Relaxed structures from a DFT study of Cr in place of Al at the 180° domain wall on (21-30) in wurtzite AlN

They can include metastable forms and reference structures, such as a clean host or a free molecule. Learned potentials proposed many of the starting structures, and made any amorphous part.

The defect with the wall at one place (Al107CrN108, net moment 3 μB), relaxed in r2SCAN+rVV10:
216
Lattice="9.9454 0 0 0 8.2116 0 -0.0002 2.931 27.5021" pbc="T T T"
N 2.643 0.241 0.374
N 7.615 0.241 0.374
Al 4.557 0.253 0.379
Al 9.529 0.253 0.379
N 0.156 1.984 0.712
Al 2.071 1.971 0.715
N 5.128 1.984 0.713
Al 7.043 1.971 0.716
N 2.64 5.527 1.395
Al 4.559 5.529 1.403
N 7.612 5.527 1.395
Al 9.532 5.53 1.401
N 0.17 7.279 1.707
Al 2.056 7.273 1.7
N 5.143 7.279 1.709
Al 7.029 7.273 1.7
N 2.654 2.59 2.386
Al 4.544 2.588 2.382
N 7.626 2.59 2.386
Al 9.517 2.588 2.38
N 0.169 4.341 2.722
Al 2.06 4.346 2.718
N 5.141 4.341 2.726
Al 7.032 4.346 2.718
N 2.65 7.866 3.397
Al 4.546 7.867 3.403
N 7.623 7.866 3.397
Al 9.519 7.868 3.401
N 0.165 1.413 3.735
Al 2.062 1.411 3.738
N 5.137 1.414 3.738
Al 7.035 1.411 3.739
N 2.652 4.93 4.414
Al 4.548 4.929 4.419
N 7.624 4.93 4.414
Al 9.52 4.93 4.412
N 0.165 6.689 4.747
Al 2.064 6.69 4.749
Al 7.036 6.69 4.749
N 5.138 6.689 4.751
N 2.653 1.998 5.43
Al 4.55 1.997 5.431
N 7.625 1.998 5.43
Al 9.523 1.997 5.426
N 0.167 3.756 5.758
Al 2.065 3.757 5.766
N 5.139 3.756 5.77
Al 7.035 3.757 5.766
N 2.653 7.275 6.443
Al 4.551 7.275 6.446
N 7.625 7.275 6.444
Al 9.523 7.275 6.441
N 0.167 0.821 6.777
Al 2.064 0.822 6.782
N 5.14 0.823 6.785
Al 7.038 0.823 6.783
Al 9.523 4.343 7.445
N 2.656 4.343 7.459
Al 4.553 4.342 7.464
N 7.624 4.343 7.459
N 0.167 6.099 7.79
Al 2.065 6.101 7.794
N 5.14 6.103 7.8
Al 7.035 6.102 7.795
N 2.654 1.406 8.476
Al 4.551 1.409 8.477
N 7.628 1.406 8.476
Al 9.527 1.408 8.468
N 0.169 3.171 8.785
Al 2.065 3.166 8.806
N 5.142 3.166 8.818
Al 7.037 3.165 8.807
N 2.659 6.688 9.489
Al 4.55 6.686 9.498
N 7.63 6.688 9.49
Al 9.522 6.678 9.486
N 0.173 8.426 9.81
Al 2.064 8.441 9.831
N 5.145 8.443 9.831
Al 7.034 8.442 9.83
N 2.673 3.759 10.499
Al 4.554 3.762 10.517
N 7.635 3.757 10.503
Al 9.521 3.766 10.473
N 0.156 5.505 10.822
Al 2.078 5.502 10.816
N 5.131 5.508 10.826
Al 7.05 5.506 10.82
N 2.657 9.041 11.501
N 7.62 9.044 11.501
Al 9.533 9.038 11.475
Al 4.568 9.058 11.507
N 0.202 2.547 11.716
Al 2.082 2.563 11.813
Al 7.059 2.567 11.831
N 5.147 2.581 11.852
Al 0.259 6.123 12.605
N 2.172 6.104 12.597
Al 5.223 6.112 12.606
N 7.139 6.107 12.603
Al 2.743 7.836 12.942
N 4.659 7.845 12.944
Al 7.715 7.84 12.947
N 9.633 7.86 12.941
Cr 0.136 3.147 13.572
N 2.138 3.165 13.595
Al 5.246 3.178 13.63
N 7.205 3.173 13.618
Al 2.732 4.915 13.927
N 4.636 4.918 13.936
Al 7.724 4.948 13.946
N 9.599 4.999 13.976
Al 0.266 8.442 14.63
N 2.156 8.45 14.617
Al 5.233 8.452 14.615
N 7.124 8.451 14.621
Al 2.728 2.001 14.948
N 4.636 2.002 14.95
Al 7.718 1.988 14.986
N 9.594 1.957 15.053
N 2.164 5.516 15.633
Al 5.223 5.52 15.638
N 7.118 5.519 15.64
Al 0.268 5.52 15.659
Al 2.745 7.277 15.976
N 4.642 7.281 15.973
Al 7.72 7.275 15.981
N 9.617 7.278 15.991
Al 0.267 2.589 16.684
N 2.163 2.585 16.655
Al 5.221 2.586 16.657
N 7.114 2.588 16.663
Al 2.745 4.346 16.991
N 4.64 4.347 16.991
Al 7.714 4.346 16.994
N 9.613 4.347 17.005
Al 0.258 7.871 17.679
N 2.157 7.865 17.669
Al 5.232 7.865 17.669
N 7.13 7.867 17.671
Al 2.745 9.623 18.01
N 4.641 9.623 18.009
Al 7.719 9.627 18.015
N 9.616 9.626 18.035
Al 0.258 4.935 18.694
N 2.156 4.933 18.685
Al 5.232 4.933 18.685
N 7.129 4.934 18.687
Al 2.746 6.692 19.023
N 4.644 6.692 19.023
Al 7.719 6.693 19.026
N 9.616 6.694 19.03
Al 0.261 10.212 19.716
N 2.159 10.212 19.704
Al 5.232 10.211 19.702
N 7.129 10.212 19.706
Al 2.747 3.76 20.039
N 4.644 3.759 20.038
Al 7.719 3.76 20.04
N 9.617 3.761 20.046
Al 0.261 7.28 20.721
N 2.159 7.279 20.717
Al 5.233 7.279 20.716
N 7.131 7.28 20.718
Al 2.748 9.038 21.057
N 4.645 9.037 21.056
Al 7.72 9.038 21.058
N 9.617 9.037 21.065
Al 0.262 4.346 21.735
N 2.159 4.346 21.731
Al 5.234 4.345 21.731
N 7.131 4.347 21.732
Al 2.748 6.105 22.07
N 4.646 6.104 22.069
Al 7.721 6.105 22.07
N 9.618 6.105 22.072
Al 5.234 9.624 22.75
Al 0.262 9.624 22.755
N 2.161 9.625 22.75
N 7.132 9.625 22.751
Al 2.751 3.173 23.082
N 4.647 3.173 23.084
Al 7.723 3.173 23.082
N 9.619 3.173 23.087
Al 0.264 6.691 23.762
N 2.161 6.689 23.762
Al 5.236 6.691 23.76
N 7.133 6.689 23.763
Al 2.752 8.447 24.098
N 4.648 8.448 24.102
Al 7.724 8.447 24.098
N 9.621 8.448 24.105
Al 0.266 3.757 24.782
N 2.157 3.762 24.775
Al 5.239 3.757 24.78
N 7.13 3.762 24.775
Al 2.754 5.515 25.118
N 4.644 5.513 25.113
Al 7.727 5.515 25.118
N 9.617 5.513 25.114
Al 0.27 9.042 25.801
N 2.156 9.036 25.792
Al 5.242 9.042 25.8
N 7.128 9.036 25.792
Al 2.739 10.785 26.097
N 4.659 10.787 26.104
Al 7.712 10.785 26.097
N 9.632 10.787 26.105
Al 0.255 6.132 26.784
N 2.17 6.119 26.787
Al 5.228 6.131 26.784
N 7.142 6.119 26.787
Al 7.714 7.85 27.12
Al 2.742 7.85 27.12
N 4.656 7.861 27.126
N 9.628 7.861 27.126

The defect with the wall at one place (Al107CrN108, net moment 3 μB), relaxed in r2SCAN+rVV10:
216
Lattice="9.9454 0 0 0 8.2116 0 -0.0002 2.931 27.5021" pbc="T T T"
N 2.643 0.24 0.374
N 7.615 0.24 0.375
Al 4.557 0.252 0.38
Al 9.529 0.252 0.38
N 0.156 1.983 0.712
Al 2.071 1.97 0.716
N 5.128 1.983 0.713
Al 7.043 1.971 0.716
N 2.64 5.526 1.395
Al 4.559 5.528 1.403
N 7.612 5.526 1.395
Al 9.532 5.529 1.401
N 0.17 7.277 1.708
Al 2.056 7.271 1.7
N 5.143 7.278 1.709
Al 7.029 7.271 1.7
N 2.654 2.588 2.387
Al 4.544 2.586 2.382
N 7.626 2.588 2.387
Al 9.517 2.586 2.381
N 0.169 4.339 2.722
Al 2.06 4.344 2.718
N 5.141 4.339 2.725
Al 7.032 4.344 2.718
N 2.65 7.863 3.398
Al 4.546 7.865 3.404
N 7.623 7.863 3.398
Al 9.519 7.865 3.402
N 0.165 1.411 3.735
Al 2.062 1.409 3.739
N 5.137 1.412 3.739
Al 7.035 1.409 3.739
N 2.652 4.927 4.414
Al 4.548 4.927 4.418
N 7.624 4.927 4.414
Al 9.52 4.928 4.412
N 0.165 6.686 4.749
Al 2.064 6.687 4.75
N 5.138 6.687 4.753
Al 7.037 6.688 4.751
N 2.653 1.994 5.431
Al 4.55 1.994 5.432
N 7.625 1.994 5.431
Al 9.523 1.993 5.427
N 0.167 3.752 5.757
Al 2.064 3.754 5.765
N 5.139 3.753 5.769
Al 7.035 3.754 5.765
N 2.653 7.272 6.445
Al 4.55 7.272 6.447
N 7.625 7.272 6.446
Al 9.523 7.272 6.443
N 0.167 0.818 6.779
Al 2.064 0.82 6.784
N 5.139 0.82 6.787
Al 7.037 0.82 6.784
Al 9.522 4.338 7.444
N 2.656 4.339 7.456
Al 4.552 4.339 7.462
N 7.625 4.339 7.457
N 0.167 6.092 7.792
Al 2.066 6.096 7.798
N 5.139 6.098 7.801
Al 7.036 6.097 7.798
N 2.653 1.405 8.479
Al 4.553 1.405 8.481
N 7.628 1.405 8.479
Al 9.528 1.402 8.473
N 0.169 3.169 8.786
Al 2.066 3.167 8.807
N 5.143 3.166 8.816
Al 7.037 3.166 8.808
N 2.654 6.678 9.492
Al 4.551 6.683 9.494
N 7.625 6.678 9.492
Al 9.522 6.672 9.483
N 0.168 8.42 9.813
Al 2.065 8.435 9.826
N 5.141 8.442 9.835
Al 7.036 8.438 9.826
N 2.67 3.76 10.497
Al 4.556 3.753 10.513
N 7.633 3.757 10.502
Al 9.523 3.753 10.474
N 0.168 5.503 10.851
Al 2.062 5.507 10.853
N 5.144 5.509 10.853
Al 7.034 5.511 10.854
N 2.671 9.019 11.521
Al 4.553 9.033 11.536
N 7.633 9.027 11.523
Al 9.52 9.012 11.503
N 0.202 2.525 11.711
Al 2.086 2.558 11.804
N 5.141 2.572 11.845
Al 7.059 2.567 11.824
N 2.636 6.115 12.526
Al 4.551 6.124 12.525
N 7.613 6.119 12.525
Al 9.53 6.138 12.524
N 0.156 7.87 12.864
Al 2.071 7.852 12.86
N 5.129 7.855 12.868
Al 7.043 7.851 12.864
Cr 0.146 3.162 13.559
N 2.138 3.163 13.585
Al 5.245 3.183 13.62
N 7.195 3.172 13.61
Al 2.712 4.899 13.958
N 4.646 4.903 13.958
Al 7.71 4.928 13.978
N 9.613 4.986 14.008
N 2.17 8.457 14.64
Al 5.216 8.462 14.648
N 7.136 8.459 14.644
Al 0.251 8.456 14.659
Al 2.732 1.999 14.941
N 4.633 2.008 14.946
Al 7.721 1.987 14.975
N 9.594 1.972 15.035
N 2.16 5.523 15.639
Al 5.224 5.521 15.633
N 7.113 5.527 15.645
Al 0.271 5.529 15.663
Al 2.748 7.283 15.972
N 4.637 7.279 15.975
Al 7.722 7.282 15.976
N 9.613 7.283 15.995
N 2.163 2.592 16.649
Al 0.266 2.6 16.676
Al 5.223 2.593 16.654
N 7.117 2.594 16.657
Al 2.747 4.349 16.995
N 4.641 4.352 16.993
Al 7.715 4.35 16.997
N 9.613 4.354 17.008
Al 0.26 7.876 17.682
N 2.157 7.868 17.67
Al 5.233 7.867 17.67
N 7.13 7.87 17.671
Al 2.745 9.628 18.005
N 4.642 9.626 18.004
Al 7.718 9.631 18.01
N 9.617 9.633 18.026
Al 0.258 4.939 18.696
N 2.157 4.937 18.687
Al 5.232 4.936 18.686
N 7.129 4.938 18.689
Al 2.746 6.696 19.024
N 4.644 6.695 19.023
Al 7.719 6.697 19.025
N 9.617 6.698 19.031
Al 0.261 10.216 19.712
N 2.159 10.215 19.701
Al 5.232 10.214 19.699
N 7.129 10.215 19.703
Al 2.748 3.762 20.039
N 4.645 3.762 20.038
Al 7.719 3.763 20.04
N 9.617 3.764 20.046
Al 0.261 7.283 20.721
N 2.159 7.282 20.718
Al 5.234 7.281 20.716
N 7.131 7.282 20.718
Al 2.748 9.041 21.055
N 4.646 9.04 21.054
Al 7.72 9.041 21.056
N 9.618 9.041 21.062
Al 0.262 4.348 21.736
N 2.16 4.348 21.732
Al 5.234 4.347 21.731
N 7.131 4.348 21.732
Al 2.749 6.107 22.07
N 4.646 6.106 22.069
Al 7.721 6.107 22.07
N 9.619 6.107 22.072
N 2.161 9.626 22.749
Al 5.234 9.626 22.749
Al 0.262 9.626 22.753
N 7.133 9.627 22.75
Al 2.751 3.175 23.082
N 4.647 3.175 23.084
Al 7.723 3.175 23.082
N 9.619 3.175 23.087
Al 0.264 6.693 23.763
N 2.161 6.69 23.763
Al 5.236 6.692 23.76
N 7.134 6.69 23.763
Al 2.752 8.448 24.097
N 4.648 8.45 24.101
Al 7.724 8.448 24.097
N 9.621 8.45 24.104
Al 0.266 3.758 24.782
N 2.158 3.763 24.775
Al 5.239 3.758 24.78
N 7.13 3.763 24.775
Al 2.755 5.516 25.118
N 4.645 5.514 25.113
Al 7.727 5.516 25.118
N 9.617 5.514 25.114
Al 0.27 9.042 25.8
N 2.156 9.036 25.792
Al 5.242 9.042 25.799
N 7.128 9.036 25.792
Al 2.74 10.785 26.097
N 4.659 10.787 26.104
Al 7.712 10.785 26.097
N 9.632 10.788 26.105
Al 0.256 6.131 26.785
N 2.171 6.119 26.787
Al 5.228 6.131 26.784
N 7.143 6.118 26.788
Al 2.742 7.85 27.12
Al 7.714 7.85 27.12
N 4.656 7.861 27.125
N 9.628 7.861 27.125

The defect with the wall at one place (Al107CrN108, net moment 3 μB), relaxed in r2SCAN+rVV10:
216
Lattice="9.9454 0 0 0 8.2116 0 -0.0002 2.931 27.5021" pbc="T T T"
N 2.645 0.243 0.374
N 7.618 0.243 0.374
Al 4.559 0.254 0.38
Al 9.532 0.254 0.38
N 0.158 1.985 0.714
Al 2.073 1.973 0.717
N 5.131 1.985 0.715
Al 7.046 1.973 0.717
N 2.642 5.531 1.396
Al 4.562 5.532 1.404
N 7.614 5.53 1.396
Al 9.534 5.533 1.403
N 0.172 7.282 1.71
Al 2.059 7.276 1.702
N 5.145 7.282 1.71
Al 7.031 7.276 1.702
N 2.656 2.595 2.387
Al 4.546 2.592 2.383
N 7.629 2.594 2.387
Al 9.519 2.593 2.382
N 0.171 4.346 2.725
N 5.143 4.345 2.728
Al 2.062 4.351 2.72
Al 7.034 4.351 2.721
N 2.652 7.872 3.398
Al 4.549 7.874 3.404
N 7.625 7.872 3.399
Al 9.521 7.874 3.403
N 0.167 1.42 3.738
Al 2.064 1.418 3.74
N 5.139 1.42 3.74
Al 7.037 1.418 3.741
N 2.654 4.938 4.416
Al 4.55 4.937 4.42
N 7.626 4.937 4.416
Al 9.523 4.938 4.416
N 0.167 6.698 4.751
Al 2.066 6.698 4.752
N 5.14 6.697 4.754
Al 7.039 6.698 4.752
N 2.655 2.007 5.431
Al 4.552 2.006 5.432
N 7.627 2.007 5.432
Al 9.525 2.008 5.429
N 0.169 3.767 5.764
Al 2.066 3.767 5.769
N 5.141 3.765 5.772
Al 7.038 3.766 5.77
N 2.655 7.287 6.445
Al 4.553 7.285 6.447
N 7.627 7.286 6.446
Al 9.525 7.288 6.443
N 0.169 0.835 6.782
Al 2.066 0.834 6.784
N 5.141 0.833 6.786
Al 7.039 0.834 6.785
N 2.657 4.355 7.46
Al 4.554 4.353 7.464
N 7.627 4.354 7.462
Al 9.525 4.357 7.453
N 0.169 6.115 7.794
Al 2.067 6.114 7.799
N 5.142 6.113 7.802
Al 7.039 6.113 7.8
N 2.655 1.423 8.477
Al 4.553 1.42 8.478
N 7.63 1.421 8.478
Al 9.528 1.426 8.474
N 0.169 3.188 8.798
Al 2.066 3.184 8.813
N 5.144 3.178 8.817
Al 7.04 3.179 8.816
N 2.657 6.702 9.492
Al 4.555 6.7 9.496
N 7.628 6.7 9.494
Al 9.528 6.703 9.485
N 0.17 8.46 9.822
Al 2.066 8.46 9.827
N 5.143 8.461 9.833
Al 7.039 8.46 9.829
N 2.67 3.77 10.504
Al 4.565 3.766 10.51
N 7.623 3.765 10.512
Al 9.52 3.783 10.489
N 0.172 5.535 10.838
Al 2.068 5.525 10.842
N 5.144 5.525 10.849
Al 7.037 5.523 10.845
N 2.665 9.046 11.522
Al 4.556 9.04 11.532
N 7.629 9.043 11.526
Al 9.52 9.047 11.515
N 0.192 2.591 11.772
Al 2.067 2.59 11.839
N 5.149 2.589 11.878
Al 7.055 2.588 11.878
N 2.671 6.112 12.538
Al 4.556 6.11 12.55
N 7.628 6.105 12.543
Al 9.513 6.129 12.529
Al 2.075 7.861 12.847
N 0.154 7.878 12.851
N 5.127 7.858 12.858
Al 7.047 7.855 12.854
N 2.588 3.179 13.549
Al 4.539 3.195 13.543
Cr 9.643 3.148 13.586
N 7.648 3.163 13.57
Al 2.076 4.944 13.872
N 5.138 4.917 13.878
Al 7.072 4.91 13.88
N 0.173 5.008 13.865
N 2.167 8.436 14.638
N 7.13 8.433 14.641
Al 5.221 8.454 14.639
Al 0.253 8.419 14.654
Al 7.706 1.945 15.004
Al 2.728 1.957 14.987
N 4.642 1.979 14.973
N 9.586 1.89 15.082
Al 0.257 5.513 15.675
N 2.178 5.514 15.662
Al 5.23 5.517 15.662
N 7.148 5.512 15.66
N 9.614 7.249 15.99
Al 2.757 7.261 15.97
N 4.643 7.268 15.972
Al 7.728 7.259 15.969
Al 0.266 2.561 16.69
N 2.156 2.576 16.661
Al 5.232 2.579 16.65
N 7.118 2.578 16.666
Al 2.753 4.335 16.988
N 4.643 4.334 16.991
Al 7.724 4.332 16.988
N 9.618 4.321 16.996
Al 0.264 7.855 17.679
N 2.162 7.855 17.667
Al 5.239 7.857 17.669
N 7.135 7.854 17.667
Al 2.751 9.611 18.015
N 4.646 9.614 18.008
Al 7.721 9.611 18.016
N 9.618 9.607 18.041
Al 0.265 4.919 18.691
N 2.162 4.92 18.684
Al 5.239 4.921 18.685
N 7.136 4.92 18.684
Al 2.75 6.681 19.021
N 4.649 6.681 19.02
Al 7.723 6.68 19.022
N 9.621 6.677 19.027
Al 0.266 10.199 19.719
N 2.163 10.202 19.706
Al 5.236 10.201 19.702
N 7.133 10.201 19.706
N 4.649 3.75 20.038
Al 7.723 3.749 20.04
N 9.621 3.748 20.044
Al 2.752 3.75 20.039
Al 0.265 7.268 20.719
N 2.163 7.269 20.715
Al 5.238 7.269 20.715
N 7.136 7.269 20.715
Al 2.753 9.028 21.058
N 4.65 9.028 21.056
Al 7.724 9.028 21.058
N 9.621 9.025 21.067
Al 0.266 4.338 21.735
N 2.163 4.338 21.731
Al 5.238 4.337 21.731
N 7.136 4.338 21.731
Al 2.752 6.097 22.07
N 4.65 6.097 22.069
Al 7.725 6.097 22.07
N 9.622 6.096 22.072
Al 0.265 9.616 22.756
N 2.164 9.618 22.75
Al 5.238 9.617 22.75
N 7.136 9.618 22.751
Al 2.754 3.167 23.083
N 4.651 3.166 23.084
Al 7.727 3.166 23.083
N 9.623 3.166 23.087
Al 0.267 6.686 23.762
N 2.165 6.684 23.762
Al 5.24 6.686 23.76
N 7.137 6.684 23.762
Al 2.756 8.441 24.099
N 4.652 8.443 24.103
Al 7.728 8.441 24.099
N 9.624 8.442 24.107
Al 0.269 3.753 24.782
N 2.161 3.758 24.774
Al 5.242 3.753 24.781
N 7.133 3.758 24.774
Al 2.757 5.511 25.119
N 4.648 5.509 25.114
Al 7.73 5.511 25.119
N 9.62 5.509 25.115
Al 0.273 9.039 25.802
N 2.159 9.034 25.792
Al 5.245 9.039 25.8
N 7.131 9.034 25.792
Al 2.742 10.783 26.098
N 4.662 10.785 26.106
Al 7.715 10.783 26.098
N 9.635 10.785 26.106
Al 0.258 6.131 26.785
N 2.173 6.118 26.787
Al 5.231 6.131 26.784
N 7.146 6.118 26.787
Al 2.745 7.85 27.122
Al 7.717 7.85 27.122
N 4.659 7.861 27.128
N 9.631 7.861 27.128

The defect with the wall at one place (Al107CrN108, net moment 3 μB), relaxed in r2SCAN+rVV10:
216
Lattice="9.9454 0 0 0 8.2116 0 -0.0002 2.931 27.5021" pbc="T T T"
N 2.645 0.241 0.374
N 7.617 0.241 0.374
Al 4.559 0.253 0.38
Al 9.532 0.253 0.38
N 0.158 1.984 0.715
Al 2.073 1.972 0.718
N 5.13 1.984 0.715
Al 7.045 1.972 0.718
N 2.641 5.528 1.397
Al 4.561 5.531 1.405
N 7.613 5.528 1.397
Al 9.533 5.531 1.405
N 0.171 7.28 1.71
Al 2.058 7.274 1.702
N 5.144 7.28 1.711
Al 7.03 7.274 1.702
N 2.655 2.592 2.389
Al 4.545 2.59 2.384
N 7.627 2.592 2.388
Al 9.518 2.591 2.384
N 0.169 4.344 2.728
Al 2.06 4.349 2.722
N 5.141 4.344 2.729
Al 7.033 4.349 2.722
N 2.65 7.87 3.399
Al 4.547 7.871 3.405
N 7.623 7.87 3.399
Al 9.519 7.872 3.404
N 0.164 1.418 3.741
Al 2.062 1.416 3.742
N 5.137 1.418 3.741
Al 7.035 1.416 3.742
N 2.651 4.934 4.418
Al 4.547 4.934 4.422
N 7.623 4.934 4.418
Al 9.52 4.935 4.42
N 0.164 6.695 4.753
Al 2.063 6.695 4.753
N 5.137 6.694 4.754
Al 7.036 6.695 4.753
N 2.651 2.004 5.434
Al 4.549 2.003 5.434
N 7.624 2.004 5.433
Al 9.521 2.004 5.433
N 0.165 3.763 5.77
Al 2.063 3.763 5.772
N 5.137 3.762 5.774
Al 7.035 3.763 5.772
N 2.651 7.284 6.446
Al 4.549 7.283 6.448
N 7.623 7.283 6.446
Al 9.521 7.284 6.445
N 0.164 0.831 6.786
Al 2.062 0.831 6.787
N 5.137 0.83 6.788
Al 7.035 0.831 6.787
Al 4.549 4.35 7.466
N 2.651 4.351 7.465
N 7.623 4.351 7.464
Al 9.521 4.352 7.461
N 0.165 6.111 7.796
Al 2.063 6.111 7.8
N 5.137 6.11 7.801
Al 7.035 6.11 7.8
N 2.65 1.419 8.48
Al 4.548 1.418 8.481
N 7.624 1.419 8.48
Al 9.522 1.421 8.479
N 0.164 3.182 8.814
Al 2.061 3.179 8.819
N 5.138 3.176 8.82
Al 7.035 3.177 8.818
N 2.652 6.698 9.492
Al 4.549 6.697 9.494
N 7.624 6.698 9.492
Al 9.522 6.7 9.486
N 0.164 8.456 9.83
Al 2.061 8.456 9.834
N 5.138 8.456 9.834
Al 7.035 8.457 9.833
N 2.657 3.767 10.512
Al 4.554 3.764 10.514
N 7.62 3.765 10.514
Al 9.517 3.776 10.507
N 0.166 5.533 10.839
Al 2.062 5.526 10.843
N 5.138 5.525 10.847
Al 7.031 5.525 10.843
N 2.656 9.037 11.527
Al 4.552 9.04 11.527
N 7.62 9.041 11.528
Al 9.516 9.045 11.523
N 0.182 2.583 11.816
Al 2.071 2.583 11.854
N 5.132 2.589 11.876
Al 7.037 2.588 11.866
N 2.662 6.114 12.534
Al 4.551 6.107 12.544
N 7.62 6.115 12.536
Al 9.51 6.13 12.523
N 0.167 7.878 12.872
Al 2.058 7.865 12.883
N 5.142 7.862 12.88
Al 7.028 7.866 12.885
N 2.624 3.169 13.572
Al 4.534 3.176 13.575
N 7.613 3.169 13.572
Cr 9.574 3.176 13.602
Al 2.081 4.942 13.867
N 5.12 4.923 13.875
Al 7.049 4.927 13.865
N 0.164 5.02 13.864
N 7.605 8.446 14.565
Al 9.52 8.434 14.56
N 2.656 8.451 14.555
Al 4.567 8.47 14.556
Al 2.078 1.959 14.913
N 5.126 1.995 14.901
Al 7.049 1.971 14.901
N 0.172 1.899 14.972
Al 0.262 5.531 15.669
N 2.176 5.514 15.656
Al 5.23 5.522 15.657
N 7.141 5.506 15.652
Al 2.751 7.245 15.996
Al 7.707 7.236 16.003
N 9.616 7.241 16.01
N 4.665 7.257 15.994
Al 0.264 2.572 16.712
N 2.184 2.586 16.685
Al 5.229 2.588 16.685
N 7.149 2.58 16.679
Al 2.762 4.333 16.983
N 4.648 4.339 16.99
Al 7.733 4.327 16.978
N 9.622 4.327 16.986
Al 0.27 7.858 17.666
N 2.162 7.861 17.667
Al 5.245 7.859 17.667
N 7.133 7.859 17.674
Al 2.76 9.616 18.009
N 4.65 9.612 18.011
Al 7.728 9.614 18.008
N 9.619 9.607 18.031
Al 0.27 4.926 18.686
N 2.166 4.926 18.68
Al 5.245 4.928 18.685
N 7.142 4.924 18.678
Al 2.754 6.684 19.023
N 4.652 6.685 19.023
Al 7.729 6.682 19.024
N 9.627 6.683 19.025
Al 0.27 10.2 19.715
N 2.167 10.202 19.704
Al 5.243 10.203 19.705
N 7.138 10.202 19.704
Al 2.754 3.752 20.034
N 4.653 3.752 20.035
Al 7.727 3.751 20.034
N 9.626 3.75 20.037
Al 0.269 7.27 20.717
N 2.166 7.272 20.715
Al 5.241 7.271 20.715
N 7.139 7.271 20.716
Al 2.756 9.03 21.057
N 4.653 9.03 21.057
Al 7.727 9.03 21.057
N 9.625 9.028 21.063
Al 0.269 4.339 21.731
N 2.167 4.339 21.728
Al 5.241 4.339 21.729
N 7.139 4.339 21.728
Al 2.755 6.098 22.069
N 4.653 6.098 22.069
Al 7.728 6.098 22.069
N 9.625 6.097 22.07
N 7.139 9.618 22.75
Al 0.268 9.617 22.754
N 2.167 9.619 22.75
Al 5.24 9.618 22.751
Al 2.756 3.168 23.081
N 4.653 3.168 23.083
Al 7.729 3.167 23.081
N 9.626 3.167 23.084
Al 0.269 6.686 23.761
N 2.167 6.684 23.761
Al 5.242 6.686 23.76
N 7.139 6.684 23.761
Al 2.757 8.442 24.099
N 4.654 8.444 24.103
Al 7.729 8.442 24.099
N 9.626 8.443 24.105
Al 0.271 3.753 24.781
N 2.162 3.758 24.773
Al 5.243 3.753 24.78
N 7.135 3.758 24.773
Al 2.759 5.511 25.119
N 4.649 5.51 25.114
Al 7.731 5.511 25.119
N 9.622 5.509 25.115
Al 0.273 9.039 25.802
N 2.16 9.033 25.792
Al 5.246 9.039 25.801
N 7.132 9.033 25.792
Al 2.743 10.783 26.098
N 4.663 10.785 26.105
Al 7.715 10.782 26.097
N 9.636 10.785 26.106
Al 0.258 6.13 26.785
N 2.173 6.117 26.787
Al 5.231 6.13 26.785
N 7.146 6.117 26.787
Al 2.745 7.849 27.123
Al 7.717 7.849 27.122
N 4.659 7.86 27.128
N 9.631 7.86 27.128
